Relaxed structures: P-4m2 AlGaAs2(100) [zincblende (110)] on Imma SiB3(110)

4 cells of AlGaAs2(100) on 2 of SiB3(110), with [010] along [1-11]; the film is strained by +4.4% and −1.3% in the plane and −0.7% along its normal. The learned potential PET-MAD placed the film on the substrate, for up to three pairs of terminations. DFT then relaxed up to 6 Å on each side of the interface, with the rest of the substrate held and the rest of the film rigid, and the same atoms of each slab alone.

The interface (24 Al, 48 As, 168 B, 24 Ga and 56 Si atoms), relaxed in r2SCAN+rVV10:
320
Lattice="3.0998 7.5344 0 -9.2995 7.5344 0 0 0 60.48" pbc="T T F"
B -6.198 9.463 6.615
B 0.001 9.463 6.615
B -6.984 8.062 6.85
B -5.364 8.089 6.843
B -0.784 8.062 6.85
B 0.835 8.089 6.843
Si 0.012 3.077 7.182
Si -3.088 10.611 7.182
B -1.625 2.044 7.448
B -4.725 9.579 7.448
B -7.658 9.529 7.479
B -1.458 9.529 7.479
B -3.079 2.974 7.989
B -6.159 7.028 7.965
B 0.041 7.028 7.965
B -6.179 10.509 7.989
Si -3.481 4.936 8.06
Si -6.581 12.47 8.06
Si -5.786 5.079 8.151
Si 0.414 5.079 8.151
B -4.708 8.004 8.43
B 1.492 8.004 8.43
B -7.592 7.958 8.461
B -1.392 7.958 8.461
Si -3.047 7.031 8.903
Si -6.146 14.565 8.903
B -2.102 2.023 9.181
B -7.148 9.528 9.209
B -0.948 9.528 9.209
B -5.202 9.558 9.181
B -6.15 8.051 9.492
B 0.049 8.051 9.492
B 0.035 4.181 9.961
B -3.065 11.715 9.961
B -0.953 2.708 10.267
B 0.981 2.669 10.293
B -4.053 10.243 10.267
B -2.119 10.204 10.293
Si -3.092 5.145 10.479
Si -6.192 12.679 10.479
B -4.777 4.216 11.037
B 1.422 4.216 11.037
B -1.384 4.279 10.98
B -4.484 11.814 10.98
Si -5.791 7.19 11.33
Si 0.409 7.19 11.33
B -0.013 1.797 11.503
B -6.178 5.193 11.484
B 0.021 5.193 11.484
B -3.113 9.331 11.503
Si -3.476 7.328 11.611
Si 2.724 7.328 11.611
B -1.419 2.771 11.974
B -7.912 10.252 12.01
B -4.519 10.306 11.974
B -1.712 10.252 12.01
Si -6.215 9.415 12.567
Si -0.016 9.415 12.567
B -5.237 4.289 12.721
B -0.963 4.322 12.698
B 0.963 4.289 12.721
B -4.062 11.857 12.698
B -0.016 2.831 13.047
B -3.116 10.366 13.047
B -3.116 6.473 13.413
B -6.215 14.008 13.413
B -2.137 5.015 13.739
B -5.237 12.55 13.739
B -4.062 4.982 13.761
B -7.162 12.517 13.761
Si -6.215 7.424 13.893
Si -0.016 7.424 13.893
B -4.519 6.533 14.486
B 1.681 6.533 14.486
B -7.912 6.587 14.45
B -1.712 6.587 14.45
Si -0.394 1.958 14.841
Si -3.494 9.492 14.841
B -3.084 4.119 14.981
B -3.116 7.5 14.955
B 3.084 7.5 14.955
B -6.184 11.654 14.981
Si -5.806 9.661 15.095
Si 0.394 9.661 15.095
B -1.681 5.086 15.45
B -4.781 12.621 15.45
B -4.488 5.032 15.486
B 1.712 5.032 15.486
Si 0.016 4.195 16.043
Si -3.084 11.73 16.043
B -4.062 6.604 16.197
B -2.137 6.637 16.174
B 2.137 6.604 16.197
B -5.237 14.171 16.174
B -3.084 5.146 16.523
B -6.184 12.68 16.523
B -6.184 8.788 16.889
B 0.016 8.788 16.889
B -7.162 7.33 17.215
B -5.237 7.297 17.237
B -0.963 7.33 17.215
B 0.963 7.297 17.237
Si 0.016 2.204 17.369
Si -3.084 9.739 17.369
B -7.587 8.902 17.926
B -1.388 8.902 17.926
B -4.781 8.848 17.962
B 1.419 8.848 17.962
Si -2.706 4.273 18.317
Si -5.806 11.807 18.317
B -6.184 9.815 18.431
B 0.016 9.815 18.431
B -6.215 6.434 18.457
B -0.016 6.434 18.457
Si -0.394 4.442 18.57
Si -3.494 11.976 18.57
B -7.619 7.401 18.926
B -1.419 7.401 18.926
B -4.812 7.347 18.962
B 1.388 7.347 18.962
Si -3.116 6.51 19.519
Si -6.215 14.044 19.519
B -5.237 8.919 19.673
B 0.963 8.919 19.673
B -7.162 8.952 19.65
B -0.963 8.952 19.65
B -6.215 7.461 19.999
B -0.016 7.461 19.999
B -0.016 3.568 20.365
B -3.116 11.103 20.365
B -0.963 2.077 20.713
B -8.337 9.645 20.691
B -4.062 9.612 20.713
B -2.137 9.645 20.691
Si -3.116 4.519 20.845
Si -6.215 12.053 20.845
B -1.419 3.628 21.438
B 1.388 3.682 21.402
B -4.519 11.163 21.438
B -1.712 11.217 21.402
Si -6.594 6.588 21.793
Si -0.394 6.588 21.793
B 0.016 1.214 21.933
B -0.016 4.595 21.907
B -3.084 8.749 21.933
B -3.116 12.13 21.907
Si -2.706 6.756 22.047
Si -5.806 14.291 22.047
B -1.388 2.127 22.438
B -7.881 9.716 22.402
B -4.488 9.662 22.438
B -1.681 9.716 22.402
Si -6.184 8.825 22.995
Si 0.016 8.825 22.995
B -0.963 3.699 23.149
B 0.963 3.732 23.126
B -4.062 11.233 23.149
B -2.137 11.267 23.126
B 0.016 2.241 23.475
B -3.084 9.776 23.475
B -3.084 5.883 23.841
B -6.184 13.418 23.841
B -4.062 4.425 24.167
B -2.137 4.392 24.189
B -5.237 11.927 24.189
B -7.162 11.96 24.167
Si -6.184 6.834 24.321
Si 0.016 6.834 24.321
B -1.681 5.946 24.91
B -4.488 5.997 24.878
B 1.712 5.997 24.878
B -4.783 13.47 24.927
Si 0.387 1.356 25.295
Si -2.691 8.881 25.289
B -3.111 3.541 25.41
B -3.087 6.909 25.376
B -6.226 11.048 25.387
B -6.184 14.434 25.398
Si -6.599 9.055 25.574
Si -0.377 9.088 25.556
B 1.669 4.485 25.85
B -4.516 4.503 25.877
B -1.708 4.455 25.91
B -4.827 11.959 25.911
Si -3.119 11.106 26.404
Si -0.014 3.599 26.467
B -2.142 6.029 26.619
B 2.134 6.02 26.598
B -4.066 6.052 26.605
B -5.254 13.514 26.644
B -3.11 4.547 26.941
B -6.253 12.009 26.925
B -6.246 8.173 27.406
B 0.022 8.232 27.36
B 0.971 6.751 27.623
B -7.187 6.651 27.723
B -5.234 6.727 27.674
B -0.971 6.755 27.664
Si 0.011 1.646 27.93
Si -3.131 9.211 27.885
B -4.823 8.3 28.444
B -1.401 8.332 28.41
B 1.436 8.293 28.395
B -7.644 8.191 28.511
Si -6.559 11.195 28.732
Si -3.252 3.766 28.775
B -0.001 5.835 28.844
B -6.153 5.767 28.918
B 0.082 9.291 28.874
Si 0.391 3.833 29.047
B -6.248 9.198 28.965
Si -2.44 11.334 29.093
B 1.475 6.755 29.31
B -4.746 6.781 29.36
B -1.447 6.815 29.389
B -7.611 6.637 29.458
Si -3.067 5.839 29.947
Si -6.2 13.171 29.879
B 0.92 8.296 30.125
B -0.865 8.43 30.087
B 0.007 6.928 30.184
B -7.096 8.171 30.206
B -5.322 8.277 30.167
B -6.15 6.691 30.419
As -1.94 9.857 31.292
Al 0.397 3.587 31.614
Al -4.076 8.754 31.781
As -8.237 8.793 31.851
Al 1.888 7.779 31.95
As -7.073 12.816 32.059
Al -5.594 5.785 32.185
As -3.292 6.409 32.237
As -1.163 3.834 33.65
Ga -0.34 10.177 33.684
As 0.3 7.829 33.848
Ga -1.637 6.217 33.939
As -5.093 9.585 33.89
Ga -5.781 11.945 33.934
Ga -7.17 8.245 33.961
As -6.841 5.784 34.171
Al 0.073 3.475 35.809
As -1.614 10.572 35.798
Al -5.228 5.403 35.935
As -3.123 6.78 35.851
Al 1.656 7.307 35.852
As -8.634 8.652 35.881
Al -3.705 9.18 35.855
As -7.157 12.42 35.893
As -1.251 3.942 37.852
As -6.676 5.825 37.852
Ga -1.812 6.329 37.852
As 0.299 7.709 37.852
Ga -7.237 8.213 37.852
As -5.126 9.592 37.852
Ga -0.262 10.096 37.852
Ga -5.687 11.98 37.852
Al 0.135 3.527 39.836
Al -5.29 5.41 39.836
As -3.197 6.798 39.836
Al 1.685 7.294 39.836
As -8.621 8.681 39.836
Al -3.74 9.178 39.836
As -1.647 10.565 39.836
As -7.071 12.448 39.836
As -1.251 3.942 41.821
As -6.676 5.825 41.821
Ga -1.812 6.329 41.821
As 0.299 7.709 41.821
Ga -7.237 8.213 41.821
As -5.126 9.592 41.821
Ga -0.262 10.096 41.821
Ga -5.687 11.98 41.821
Al 0.135 3.527 43.805
Al -5.29 5.41 43.805
As -3.197 6.798 43.805
Al 1.685 7.294 43.805
As -8.621 8.681 43.805
Al -3.74 9.178 43.805
As -1.647 10.565 43.805
As -7.071 12.448 43.805
As -1.251 3.942 45.79
As -6.676 5.825 45.79
Ga -1.812 6.329 45.79
As 0.299 7.709 45.79
Ga -7.237 8.213 45.79
As -5.126 9.592 45.79
Ga -0.262 10.096 45.79
Ga -5.687 11.98 45.79
Al 0.135 3.527 47.774
Al -5.29 5.41 47.774
As -3.197 6.798 47.774
Al 1.685 7.294 47.774
As -8.621 8.681 47.774
Al -3.74 9.178 47.774
As -1.647 10.565 47.774
As -7.071 12.448 47.774
Ga -1.795 6.335 49.74
Ga -7.219 8.219 49.74
Ga -0.245 10.103 49.74
Ga -5.67 11.986 49.74
As -1.224 3.944 49.776
As -6.649 5.828 49.776
As 0.326 7.711 49.776
As -5.099 9.595 49.776
As -3.209 6.789 51.729
As -8.634 8.672 51.729
As -1.659 10.556 51.729
As -7.084 12.439 51.729
Al 0.119 3.518 51.832
Al -5.305 5.402 51.832
Al 1.669 7.285 51.832
Al -3.756 9.169 51.832
Ga -2.962 2.438 53.257
Ga -1.412 6.205 53.257
Ga -6.837 8.089 53.257
Ga -5.287 11.856 53.257
As -1.108 3.894 53.942
As -6.533 5.778 53.942
As 0.442 7.661 53.942
As -4.983 9.545 53.942

The strained slab of P-4m2 AlGaAs2(100) [zincblende (110)] alone (24 Al, 48 As and 24 Ga atoms), relaxed in r2SCAN+rVV10:
96
Lattice="3.0998 7.5344 0 -9.2995 7.5344 0 0 0 35.84" pbc="T T F"
As -3.061 6.54 6.781
As -8.486 8.424 6.781
As -1.511 10.307 6.781
As -6.936 12.191 6.781
Al 0.503 3.201 7.437
Al -4.921 5.084 7.437
Al 2.053 6.968 7.437
Al -3.372 8.852 7.437
Ga -1.84 6.181 8.902
Ga -7.264 8.065 8.902
Ga -0.29 9.949 8.902
Ga -5.715 11.832 8.902
As -1.276 3.792 8.978
As -6.701 5.676 8.978
As 0.274 7.559 8.978
As -5.151 9.443 8.978
Al 0.13 3.365 10.978
Al -5.294 5.248 10.978
As -3.182 6.624 10.951
Al 1.68 7.132 10.978
As -8.607 8.507 10.951
Al -3.745 9.016 10.978
As -1.632 10.391 10.951
As -7.057 12.275 10.951
As -1.259 3.793 12.955
As -6.683 5.677 12.955
Ga -1.82 6.181 12.956
As 0.291 7.561 12.955
Ga -7.245 8.065 12.956
As -5.133 9.444 12.955
Ga -0.27 9.948 12.956
Ga -5.695 11.832 12.956
Al 0.127 3.379 14.94
Al -5.297 5.262 14.94
As -3.204 6.649 14.94
Al 1.677 7.146 14.94
As -8.629 8.533 14.94
Al -3.747 9.029 14.94
As -1.654 10.416 14.94
As -7.079 12.3 14.94
As -1.259 3.793 16.924
As -6.683 5.677 16.924
Ga -1.82 6.181 16.925
As 0.291 7.561 16.924
Ga -7.245 8.065 16.925
As -5.133 9.444 16.924
Ga -0.27 9.948 16.925
Ga -5.695 11.832 16.925
Al 0.127 3.379 18.909
Al -5.297 5.262 18.909
As -3.204 6.649 18.909
Al 1.677 7.146 18.909
As -8.629 8.533 18.909
Al -3.747 9.029 18.909
As -1.654 10.416 18.909
As -7.079 12.3 18.909
As -1.259 3.793 20.893
As -6.683 5.677 20.893
Ga -1.82 6.181 20.894
As 0.291 7.561 20.893
Ga -7.245 8.065 20.894
As -5.133 9.444 20.893
Ga -0.27 9.948 20.894
Ga -5.695 11.832 20.894
Al 0.127 3.379 22.878
Al -5.297 5.262 22.878
As -3.204 6.649 22.878
Al 1.677 7.146 22.878
As -8.629 8.533 22.878
Al -3.747 9.029 22.878
As -1.654 10.416 22.878
As -7.079 12.3 22.878
Ga -1.802 6.187 24.843
Ga -7.227 8.071 24.843
Ga -0.252 9.954 24.843
Ga -5.677 11.838 24.843
As -1.232 3.796 24.88
As -6.656 5.679 24.88
As 0.318 7.563 24.88
As -5.106 9.447 24.88
As -3.217 6.64 26.832
As -8.642 8.524 26.832
As -1.667 10.408 26.832
As -7.092 12.291 26.832
Al 0.112 3.37 26.935
Al -5.313 5.253 26.935
Al 1.661 7.137 26.935
Al -3.763 9.021 26.935
Ga -1.42 6.057 28.36
Ga -6.844 7.941 28.36
Ga 0.13 9.824 28.36
Ga -5.294 11.708 28.36
As -1.116 3.746 29.045
As -6.541 5.629 29.045
As 0.434 7.513 29.045
As -4.991 9.397 29.045

The interface (24 Al, 48 As, 168 B, 24 Ga and 56 Si atoms), relaxed in r2SCAN+rVV10:
320
Lattice="3.0998 7.5344 0 -9.2995 7.5344 0 0 0 60.48" pbc="T T F"
B -6.198 9.463 6.649
B 0.001 9.463 6.649
B -6.984 8.062 6.883
B -5.364 8.089 6.877
B -0.784 8.062 6.883
B 0.835 8.089 6.877
Si 0.012 3.077 7.215
Si -3.088 10.611 7.215
B -1.625 2.044 7.481
B -7.658 9.529 7.513
B -1.458 9.529 7.513
B -4.725 9.579 7.481
B -3.079 2.974 8.022
B -6.159 7.028 7.999
B 0.041 7.028 7.999
B -6.179 10.509 8.022
Si -3.481 4.936 8.094
Si -6.581 12.47 8.094
Si -5.786 5.079 8.184
Si 0.414 5.079 8.184
B -7.592 7.958 8.495
B -4.708 8.004 8.464
B -1.392 7.958 8.495
B 1.492 8.004 8.464
Si -3.047 7.031 8.937
Si -6.146 14.565 8.937
B -2.102 2.023 9.215
B -7.148 9.528 9.243
B -0.948 9.528 9.243
B -5.202 9.558 9.215
B -6.15 8.051 9.526
B 0.049 8.051 9.526
B 0.035 4.181 9.995
B -3.065 11.715 9.995
B -0.953 2.708 10.301
B 0.981 2.669 10.327
B -4.053 10.243 10.301
B -2.119 10.204 10.327
Si -3.092 5.145 10.512
Si -6.192 12.679 10.512
B -1.384 4.279 11.014
B -4.484 11.814 11.014
B -4.777 4.216 11.07
B 1.422 4.216 11.07
Si -5.791 7.19 11.364
Si 0.409 7.19 11.364
B -0.013 1.797 11.536
B -6.178 5.193 11.517
B 0.021 5.193 11.517
B -3.113 9.331 11.536
Si -3.476 7.328 11.644
Si 2.724 7.328 11.644
B -1.419 2.771 12.007
B -7.912 10.252 12.043
B -4.519 10.306 12.007
B -1.712 10.252 12.043
Si -6.215 9.415 12.601
Si -0.016 9.415 12.601
B -0.963 4.322 12.732
B -4.062 11.857 12.732
B -5.237 4.289 12.754
B 0.963 4.289 12.754
B -0.016 2.831 13.08
B -3.116 10.366 13.08
B -3.116 6.473 13.447
B -6.215 14.008 13.447
B -4.062 4.982 13.795
B -2.137 5.015 13.773
B -7.162 12.517 13.795
B -5.237 12.55 13.773
Si -6.215 7.424 13.926
Si -0.016 7.424 13.926
B -4.519 6.533 14.52
B 1.681 6.533 14.52
B -7.912 6.587 14.484
B -1.712 6.587 14.484
Si -0.394 1.958 14.875
Si -3.494 9.492 14.875
B -3.084 4.119 15.014
B -3.116 7.5 14.989
B 3.084 7.5 14.989
B -6.184 11.654 15.014
Si -5.806 9.661 15.128
Si 0.394 9.661 15.128
B -4.488 5.032 15.519
B 1.712 5.032 15.519
B -1.681 5.086 15.483
B -4.781 12.621 15.483
Si 0.016 4.195 16.076
Si -3.084 11.73 16.076
B -4.062 6.604 16.23
B -2.137 6.637 16.208
B 2.137 6.604 16.23
B -5.237 14.171 16.208
B -3.084 5.146 16.556
B -6.184 12.68 16.556
B -6.184 8.788 16.923
B 0.016 8.788 16.923
B -7.162 7.33 17.249
B -0.963 7.33 17.249
B -5.237 7.297 17.271
B 0.963 7.297 17.271
Si 0.016 2.204 17.402
Si -3.084 9.739 17.402
B -4.781 8.848 17.996
B 1.419 8.848 17.996
B -7.587 8.902 17.96
B -1.388 8.902 17.96
Si -2.706 4.273 18.351
Si -5.806 11.807 18.351
B -6.215 6.434 18.49
B -0.016 6.434 18.49
B -6.184 9.815 18.465
B 0.016 9.815 18.465
Si -0.394 4.442 18.604
Si -3.494 11.976 18.604
B -4.812 7.347 18.995
B 1.388 7.347 18.995
B -7.619 7.401 18.959
B -1.419 7.401 18.959
Si -3.116 6.51 19.553
Si -6.215 14.044 19.553
B -5.237 8.919 19.706
B 0.963 8.919 19.706
B -7.162 8.952 19.684
B -0.963 8.952 19.684
B -6.215 7.461 20.032
B -0.016 7.461 20.032
B -0.016 3.568 20.399
B -3.116 11.103 20.399
B -0.963 2.077 20.747
B -8.337 9.645 20.725
B -4.062 9.612 20.747
B -2.137 9.645 20.725
Si -3.116 4.519 20.878
Si -6.215 12.053 20.878
B 1.388 3.682 21.436
B -1.712 11.217 21.436
B -1.419 3.628 21.472
B -4.519 11.163 21.472
Si -6.594 6.588 21.827
Si -0.394 6.588 21.827
B -0.016 4.595 21.941
B -3.116 12.13 21.941
B 0.016 1.214 21.966
B -3.084 8.749 21.966
Si -2.706 6.756 22.08
Si -5.806 14.291 22.08
B -7.881 9.716 22.435
B -1.681 9.716 22.435
B -1.388 2.127 22.471
B -4.488 9.662 22.471
Si -6.184 8.825 23.029
Si 0.016 8.825 23.029
B -0.963 3.699 23.182
B 0.963 3.732 23.16
B -4.062 11.233 23.182
B -2.137 11.267 23.16
B 0.016 2.241 23.508
B -3.084 9.776 23.508
B -3.084 5.883 23.875
B -6.184 13.418 23.875
B -4.062 4.425 24.201
B -2.137 4.392 24.223
B -5.237 11.927 24.223
B -7.162 11.96 24.201
Si -6.184 6.834 24.354
Si 0.016 6.834 24.354
B -4.488 5.997 24.912
B 1.712 5.997 24.912
B -1.681 5.945 24.952
B -4.783 13.466 24.968
Si 0.411 1.351 25.31
Si -2.729 8.901 25.311
B -3.129 3.537 25.433
B -3.082 6.915 25.413
B -6.227 11.057 25.447
B -6.183 14.432 25.425
Si -0.417 9.084 25.541
Si -6.578 9.067 25.608
B -1.728 4.443 25.949
B -4.531 4.506 25.883
B 1.668 4.491 25.911
B -4.828 11.957 25.973
Si -0.03 3.594 26.479
Si -3.11 11.101 26.455
B 2.133 6.032 26.63
B -4.065 6.055 26.614
B -2.139 6.016 26.671
B -5.252 13.534 26.683
B -3.15 4.548 26.956
B -6.261 12.044 27.023
B -0.014 8.208 27.314
B -6.201 8.211 27.435
B 0.969 6.764 27.634
B -7.168 6.694 27.731
B -5.222 6.748 27.657
B -0.955 6.722 27.734
Si 0.07 1.621 27.849
Si -3.085 9.221 28.023
B 1.439 8.346 28.287
B -4.766 8.28 28.469
B -1.37 8.283 28.469
B -7.579 8.212 28.556
Si -3.345 3.739 28.783
B -6.142 5.775 28.847
B 0.049 9.285 28.797
B 0.084 5.886 28.945
Si -6.576 11.199 28.94
B -6.17 9.183 29.033
Si -2.559 11.349 28.977
Si 0.338 3.809 29.143
B -4.682 6.721 29.323
B 1.54 6.886 29.272
B -7.551 6.653 29.487
B -1.304 6.809 29.51
Si -2.982 5.779 29.877
B 1.017 8.471 29.993
Si -6.211 13.357 29.976
B -0.739 8.397 30.129
B -6.995 8.144 30.246
B -5.242 8.169 30.187
B -6.077 6.603 30.408
B 0.229 6.911 30.425
As -0.905 2.381 31.051
Ga -1.863 9.453 31.524
Ga -8.03 9.043 31.733
As -5.685 5.17 31.873
As -4.12 8.649 31.86
As 1.341 6.166 31.998
Ga -7.339 11.372 32.139
Ga -3.573 6.258 32.23
Al -1.568 3.278 33.486
As -0.581 9.516 33.694
As -1.925 5.692 33.867
Al 0.132 7.138 33.905
As -7.456 7.869 33.855
Al -3.808 13.012 33.927
Al -5.321 9.125 33.953
As -5.747 11.531 33.988
As -0.154 3.015 35.65
As -5.471 4.868 35.818
Ga -3.362 6.183 35.83
Ga -8.812 8.207 35.844
As -3.878 8.581 35.839
Ga -1.821 9.999 35.793
Ga -7.3 11.898 35.83
As 1.52 6.773 35.864
Al -1.447 3.41 37.796
As -1.99 5.79 37.796
Al 0.103 7.177 37.796
As -7.415 7.673 37.796
Al -5.322 9.061 37.796
As -0.44 9.557 37.796
As -5.865 11.441 37.796
Al -3.772 12.828 37.796
As -0.061 2.995 39.781
As -5.485 4.878 39.781
Ga -3.374 6.258 39.781
As 1.489 6.762 39.781
Ga -8.799 8.142 39.781
As -3.935 8.646 39.781
Ga -1.824 10.025 39.781
Ga -7.249 11.909 39.781
Al -1.447 3.41 41.765
As -1.99 5.79 41.765
Al 0.103 7.177 41.765
As -7.415 7.673 41.765
Al -5.322 9.061 41.765
As -0.44 9.557 41.765
As -5.865 11.441 41.765
Al -3.772 12.828 41.765
As -0.061 2.995 43.75
As -5.485 4.878 43.75
Ga -3.374 6.258 43.75
As 1.489 6.762 43.75
Ga -8.799 8.142 43.75
As -3.935 8.646 43.75
Ga -1.824 10.025 43.75
Ga -7.249 11.909 43.75
Al -1.447 3.41 45.734
As -1.99 5.79 45.734
Al 0.103 7.177 45.734
As -7.415 7.673 45.734
Al -5.322 9.061 45.734
As -0.44 9.557 45.734
As -5.865 11.441 45.734
Al -3.772 12.828 45.734
As -0.061 2.995 47.719
As -5.485 4.878 47.719
Ga -3.374 6.258 47.719
As 1.489 6.762 47.719
Ga -8.799 8.142 47.719
As -3.935 8.646 47.719
Ga -1.824 10.025 47.719
Ga -7.249 11.909 47.719
Al -1.453 3.427 49.692
As -2.008 5.815 49.714
Al 0.097 7.194 49.692
As -7.433 7.698 49.714
Al -5.328 9.078 49.692
As -0.459 9.582 49.714
As -5.883 11.465 49.714
Al -3.778 12.845 49.692
As -0.046 2.997 51.683
As -5.47 4.881 51.683
As 1.504 6.764 51.683
As -3.92 8.648 51.683
Ga -3.357 6.262 51.76
Ga -8.782 8.146 51.76
Ga -1.807 10.029 51.76
Ga -7.232 11.913 51.76
Al -1.821 3.586 53.232
Al -0.271 7.354 53.232
Al -5.696 9.237 53.232
Al -4.146 13.004 53.232
As -2.135 5.899 53.88
As -7.559 7.782 53.88
As -0.585 9.666 53.88
As -6.009 11.55 53.88

The strained slab of P-4m2 AlGaAs2(100) [zincblende (110)] alone (24 Al, 48 As and 24 Ga atoms), relaxed in r2SCAN+rVV10:
96
Lattice="3.0998 7.5344 0 -9.2995 7.5344 0 0 0 35.84" pbc="T T F"
As -0.222 3.034 6.795
As -5.647 4.918 6.795
As 1.328 6.801 6.795
As -4.097 8.685 6.795
Ga 0.081 0.725 7.478
Ga 1.631 4.492 7.478
Ga -3.794 6.376 7.478
Ga -2.244 10.143 7.478
Al -1.454 3.407 8.903
Al 0.096 7.174 8.903
Al -5.329 9.058 8.903
Al -3.779 12.825 8.903
As -2.002 5.793 9.001
As -7.426 7.677 9.002
As -0.452 9.56 9.002
As -5.877 11.444 9.002
As -0.107 2.983 10.953
As -5.532 4.866 10.953
Ga -3.416 6.242 10.994
As 1.443 6.75 10.953
Ga -8.841 8.126 10.994
As -3.982 8.633 10.953
Ga -1.866 10.009 10.994
Ga -7.291 11.893 10.994
Al -1.473 3.407 12.959
As -2.016 5.787 12.959
Al 0.077 7.174 12.959
As -7.441 7.671 12.959
Al -5.348 9.058 12.959
As -0.466 9.554 12.959
As -5.891 11.438 12.959
Al -3.798 12.825 12.959
As -0.087 2.992 14.944
As -5.512 4.876 14.944
Ga -3.4 6.255 14.944
As 1.463 6.759 14.944
Ga -8.825 8.139 14.944
As -3.962 8.643 14.944
Ga -1.85 10.023 14.944
Ga -7.275 11.906 14.944
Al -1.473 3.407 16.928
As -2.016 5.787 16.928
Al 0.077 7.174 16.928
As -7.441 7.671 16.928
Al -5.348 9.058 16.928
As -0.466 9.554 16.928
As -5.891 11.438 16.928
Al -3.798 12.825 16.928
As -0.087 2.992 18.913
As -5.512 4.876 18.913
Ga -3.4 6.255 18.913
As 1.463 6.759 18.913
Ga -8.825 8.139 18.913
As -3.962 8.643 18.913
Ga -1.85 10.023 18.913
Ga -7.275 11.906 18.913
Al -1.473 3.407 20.897
As -2.016 5.787 20.898
Al 0.077 7.174 20.897
As -7.441 7.671 20.898
Al -5.348 9.058 20.897
As -0.466 9.554 20.898
As -5.891 11.438 20.898
Al -3.798 12.825 20.897
As -0.087 2.992 22.882
As -5.512 4.876 22.882
Ga -3.4 6.255 22.882
As 1.463 6.759 22.882
Ga -8.825 8.139 22.882
As -3.962 8.643 22.882
Ga -1.85 10.023 22.882
Ga -7.275 11.906 22.882
Al -1.479 3.424 24.855
As -2.035 5.812 24.877
Al 0.071 7.191 24.855
As -7.459 7.695 24.877
Al -5.354 9.075 24.855
As -0.485 9.579 24.877
As -5.91 11.463 24.877
Al -3.804 12.842 24.855
As -0.072 2.994 26.846
As -5.497 4.878 26.846
As 1.478 6.762 26.846
As -3.947 8.645 26.846
Ga -3.383 6.259 26.924
Ga -8.808 8.143 26.924
Ga -1.833 10.026 26.924
Ga -7.258 11.91 26.924
Al -1.847 3.584 28.395
Al -0.297 7.351 28.395
Al -5.722 9.234 28.395
Al -4.172 13.002 28.395
As -2.161 5.896 29.043
As -7.585 7.78 29.043
As -0.611 9.663 29.043
As -6.035 11.547 29.043
